Relaxed surfaces of BHf4N2 (R-3m)

Miller indices refer to the conventional cell with roughly a = 3.3 Å, c = 31.8 Å. A slab's termination, or an adsorbate's site, needn't be the most stable one. Unless it was free, the lattice is the bulk crystal's, which may come from another functional.

A (10-17) slab (5 B, 20 Hf and 10 N atoms), relaxed in r2SCAN:
35
Lattice="3.2813 0 0 -1.6407 12.4121 0 0 0 25.1894" pbc="T T F"
B 1.641 3.314 7.589
Hf 1.641 10.976 7.679
N 0 12.4 7.669
Hf 0 1.639 7.83
Hf 0 5.017 7.917
N 1.641 6.705 7.974
Hf 0 8.149 8.18
N 0 1.549 10.007
Hf 0 12.371 9.975
Hf 1.641 3.208 10.127
B 0 4.839 10.161
Hf 1.641 6.479 10.308
N 0 8.16 10.343
Hf 1.641 9.745 10.486
Hf 0 1.473 12.302
N 1.641 3.026 12.413
Hf 0 4.682 12.522
B 1.641 6.34 12.595
Hf 0 7.998 12.667
N 1.641 9.654 12.776
Hf 0 11.207 12.888
Hf 1.641 2.935 14.703
N 0 4.52 14.846
Hf 1.641 6.201 14.882
B 0 7.841 15.029
Hf 1.641 9.472 15.062
Hf 0 0.309 15.214
N 0 11.131 15.182
Hf 0 4.531 17.009
N 1.641 5.975 17.215
Hf 0 7.663 17.272
Hf 0 11.041 17.36
N 0 0.28 17.52
Hf 1.641 1.704 17.511
B 1.641 9.366 17.6

A (1 0 -1 10) slab (5 B, 20 Hf and 10 N atoms), relaxed in r2SCAN:
35
Lattice="3.2813 0 0 0 14.1358 0 0 0 24.5172" pbc="T T F"
N 1.641 1.562 7.644
Hf 0 2.999 7.709
B 1.641 12.21 7.821
Hf 0 13.946 7.855
Hf 0 10.589 8.331
N 1.641 8.906 8.461
Hf 0 7.489 8.694
Hf 1.641 4.912 9.736
N 0 3.333 9.753
Hf 1.641 1.646 10
B 0 0.009 10.086
Hf 1.641 12.517 10.331
N 0 10.862 10.483
Hf 1.641 9.274 10.746
Hf 0 6.801 11.737
N 1.641 5.209 11.91
Hf 0 3.556 12.092
B 1.641 1.904 12.259
Hf 0 0.252 12.425
N 1.641 12.736 12.607
Hf 0 11.143 12.78
Hf 1.641 8.67 13.771
N 0 7.082 14.034
Hf 1.641 5.427 14.186
B 0 3.799 14.431
Hf 1.641 2.162 14.517
N 0 0.476 14.765
Hf 1.641 13.032 14.782
Hf 0 10.455 15.823
N 1.641 9.038 16.056
Hf 0 7.355 16.186
Hf 0 3.998 16.663
B 1.641 5.734 16.697
Hf 0 0.81 16.808
N 1.641 2.247 16.874

A (10-14) slab (4 B, 16 Hf and 8 N atoms), relaxed in r2SCAN:
28
Lattice="3.2813 0 0 0 11.1558 0 0 0 25.6783" pbc="T T F"
Hf 0 3.796 7.728
N 1.641 5.077 7.915
Hf 0 6.647 8.546
B 1.641 8.294 8.664
Hf 0 9.871 9.332
N 1.641 0.287 9.751
Hf 0 1.728 10.168
Hf 1.641 4.512 10.23
N 0 6.05 10.666
Hf 1.641 7.63 11.114
B 0 9.223 11.487
Hf 1.641 10.804 11.949
N 0 1.278 12.354
Hf 1.641 2.764 12.824
Hf 0 5.497 12.855
N 1.641 6.982 13.324
Hf 0 8.612 13.729
B 1.641 10.193 14.191
Hf 0 0.63 14.564
N 1.641 2.21 15.012
Hf 0 3.748 15.449
Hf 1.641 6.532 15.51
N 0 7.974 15.927
Hf 1.641 9.545 16.346
B 0 11.123 17.014
Hf 1.641 1.613 17.133
N 0 3.183 17.764
Hf 1.641 4.465 17.951
